Relaxed structures from a DFT study of an adatom of Pd on free-standing monolayer 2H-WSe2

They can include metastable forms and reference structures, such as a clean host or a free molecule. Learned potentials proposed many of the starting structures, and made any amorphous part.

A slab (PdSe72W36, charge -2), relaxed in r2SCAN+rVV10:
109
Lattice="19.7951 0 0 -9.8975 17.143 0 0 0 19" pbc="T T F"
Se 0 1.895 7.121
Se 3.297 1.9 7.106
Se 6.6 1.906 7.098
Se 9.897 1.906 7.099
Se 13.199 1.9 7.106
Se 16.497 1.895 7.123
Se -1.65 4.758 7.115
Se 1.65 4.759 7.103
Se 4.952 4.761 7.11
Se 8.248 4.761 7.099
Se 11.545 4.761 7.11
Se 14.847 4.759 7.102
Se -3.298 7.621 7.097
Se -0.001 7.621 7.098
Se 3.302 7.622 7.101
Se 6.602 7.624 7.107
Se 9.895 7.624 7.105
Se 13.194 7.622 7.102
Se -4.952 10.479 7.115
Se -1.649 10.476 7.097
Se 1.654 10.479 7.114
Se 4.957 10.483 7.121
Se 8.247 10.491 7.15
Se 11.538 10.483 7.122
Se -6.608 13.339 7.121
Se -3.302 13.336 7.102
Se 0.004 13.336 7.101
Se 3.309 13.339 7.121
Se -4.954 16.192 7.106
Se -1.65 16.195 7.11
Se 1.656 16.192 7.107
Se 6.633 13.355 7.178
Se 9.863 13.354 7.18
Se -8.26 16.185 7.15
Se 4.961 16.184 7.151
Se 8.248 16.151 7.18
W 3.32 0.013 8.78
W 6.587 0.01 8.766
W 9.908 0.009 8.767
W 13.178 0.014 8.78
W 16.514 0.014 8.81
W 19.776 0.016 8.809
W 4.951 2.844 8.766
W 11.547 2.845 8.767
W 18.147 2.848 8.781
W 1.658 2.861 8.773
W 8.248 2.858 8.764
W 14.837 2.862 8.773
W 0.011 5.723 8.766
W 3.289 5.723 8.764
W 6.611 5.72 8.766
W 9.885 5.721 8.767
W 13.209 5.722 8.764
W 16.485 5.724 8.766
W 8.25 8.548 8.779
W -1.65 8.572 8.763
W 1.649 8.559 8.765
W 4.949 8.563 8.773
W 11.547 8.562 8.773
W 14.849 8.559 8.766
W -3.286 11.434 8.766
W -0.012 11.435 8.765
W 3.308 11.434 8.78
W 6.576 11.44 8.808
W 9.919 11.438 8.809
W 13.189 11.436 8.78
W -4.942 14.292 8.773
W -1.648 14.274 8.764
W 1.643 14.291 8.773
W 4.946 14.262 8.809
W 11.551 14.264 8.809
W 8.248 14.287 8.896
Se 3.306 1.911 10.44
Se 6.603 1.908 10.432
Se 9.894 1.908 10.432
Se 13.191 1.911 10.441
Se -1.65 4.773 10.426
Se 1.652 4.768 10.431
Se 4.951 4.761 10.421
Se 8.248 4.758 10.432
Se 11.545 4.762 10.421
Se 14.844 4.769 10.432
Se -3.295 7.622 10.432
Se -0.003 7.622 10.431
Se 3.295 7.615 10.432
Se 6.597 7.612 10.439
Se 9.9 7.612 10.44
Se 13.201 7.615 10.432
Se -4.94 10.472 10.426
Se -1.649 10.473 10.431
Se 1.641 10.472 10.426
Se -3.293 13.334 10.431
Se -0.006 13.333 10.432
Se -4.941 16.194 10.44
Se -1.65 16.194 10.421
Se 1.642 16.194 10.439
Se 0.012 1.935 10.453
Se 16.485 1.935 10.452
Se 4.929 10.452 10.452
Se 8.247 10.468 10.452
Se 11.567 10.452 10.451
Se -6.567 13.33 10.452
Se 3.268 13.329 10.452
Se 6.502 13.278 10.542
Se 9.994 13.279 10.541
Se -8.24 16.196 10.453
Se 4.941 16.195 10.453
Se 8.248 16.302 10.541
Pd 8.247 14.285 11.903

A slab (PdSe72W36, charge -2), relaxed in rev-vdW-DF2:
109
Lattice="19.8263 0 0 -9.9132 17.1701 0 0 0 19" pbc="T T F"
Se -0.024 1.894 6.903
Se 3.3 1.912 6.895
Se 6.611 1.903 6.891
Se 9.912 1.903 6.89
Se 13.223 1.913 6.894
Se 16.547 1.894 6.903
Se -1.652 4.747 6.918
Se 1.653 4.762 6.896
Se 4.955 4.769 6.892
Se 8.261 4.773 6.882
Se 11.567 4.769 6.892
Se 14.869 4.762 6.896
Se -3.298 7.62 6.905
Se -0.006 7.62 6.904
Se 3.301 7.635 6.89
Se 6.612 7.63 6.882
Se 9.91 7.63 6.882
Se 13.221 7.635 6.891
Se -4.954 10.494 6.9
Se -1.652 10.497 6.895
Se 1.65 10.494 6.9
Se 4.952 10.494 6.891
Se 8.261 10.495 6.893
Se 11.571 10.494 6.891
Se -6.615 13.366 6.905
Se -3.3 13.352 6.895
Se -0.004 13.352 6.895
Se 3.311 13.366 6.904
Se 6.616 13.358 6.896
Se 9.907 13.357 6.895
Se -8.281 16.228 6.919
Se -4.97 16.216 6.905
Se -1.652 16.214 6.9
Se 1.665 16.216 6.905
Se 4.976 16.228 6.918
Se 8.261 16.245 6.904
W 3.295 0.014 8.585
W 9.916 -0.002 8.577
W 13.227 0.015 8.584
W 16.545 0.014 8.62
W 19.802 0.015 8.621
W 18.175 2.835 8.62
W 1.636 2.85 8.565
W 4.964 2.861 8.571
W 8.262 2.868 8.57
W 11.558 2.861 8.571
W 14.886 2.851 8.565
W 0.006 5.709 8.585
W 3.308 5.732 8.571
W 6.613 5.726 8.568
W 9.909 5.726 8.568
W 13.214 5.732 8.571
W 16.516 5.708 8.585
W -4.954 8.584 8.577
W -1.651 8.594 8.582
W 1.649 8.584 8.577
W 4.962 8.582 8.57
W 8.261 8.581 8.568
W 11.561 8.582 8.571
W -3.3 11.449 8.581
W -0.004 11.449 8.581
W 6.604 11.442 8.571
W 9.918 11.442 8.571
W -6.608 11.451 8.577
W 3.304 11.451 8.577
W -4.948 14.303 8.582
W -1.652 14.304 8.581
W 1.645 14.303 8.582
W 4.972 14.311 8.585
W 8.263 14.329 8.566
W 11.549 14.31 8.585
W -3.307 17.168 8.577
Se 4.959 4.771 10.246
Se 11.563 4.771 10.246
Se 8.261 10.491 10.246
Se 3.301 1.922 10.26
Se 6.61 1.909 10.256
Se 9.913 1.909 10.256
Se 13.222 1.922 10.26
Se -1.652 4.769 10.28
Se 1.662 4.758 10.259
Se 8.261 4.778 10.255
Se 14.86 4.758 10.259
Se -3.304 7.624 10.258
Se 0 7.624 10.259
Se 3.306 7.632 10.256
Se 6.616 7.628 10.256
Se 9.907 7.628 10.256
Se 13.217 7.632 10.257
Se -4.958 10.492 10.257
Se -1.652 10.499 10.269
Se 1.654 10.492 10.256
Se 4.957 10.492 10.256
Se 11.565 10.492 10.256
Se -6.614 13.359 10.259
Se -3.298 13.352 10.27
Se -0.005 13.352 10.269
Se 3.311 13.359 10.258
Se 6.623 13.353 10.259
Se 9.9 13.352 10.261
Se -8.262 16.217 10.28
Se -4.963 16.219 10.258
Se -1.652 16.218 10.256
Se 1.659 16.22 10.257
Se 4.957 16.217 10.279
Se -0.027 1.892 10.354
Se 16.549 1.892 10.354
Se 8.261 16.248 10.355
Pd 18.174 0.956 12.118
